Relaxed structures from a DFT study of the gas-phase addition WO2Cl2 + H2 → WH(O)(OH)Cl2

They can include metastable forms and fragments. Learned potentials proposed many of the starting structures.

A free molecule (2 Cl, 2 H, 2 O and 1 W atoms, singlet), relaxed in ωB97X-D3(BJ):
7
pbc="F F F"
W 0.111 0.236 0.274
Cl -1.384 1.898 -0.252
Cl 1.867 1.586 -0.292
H 1.165 -0.792 -0.578
O -1.049 -1.158 -0.146
H -1.111 -1.747 -0.905
O 0.401 -0.023 1.9
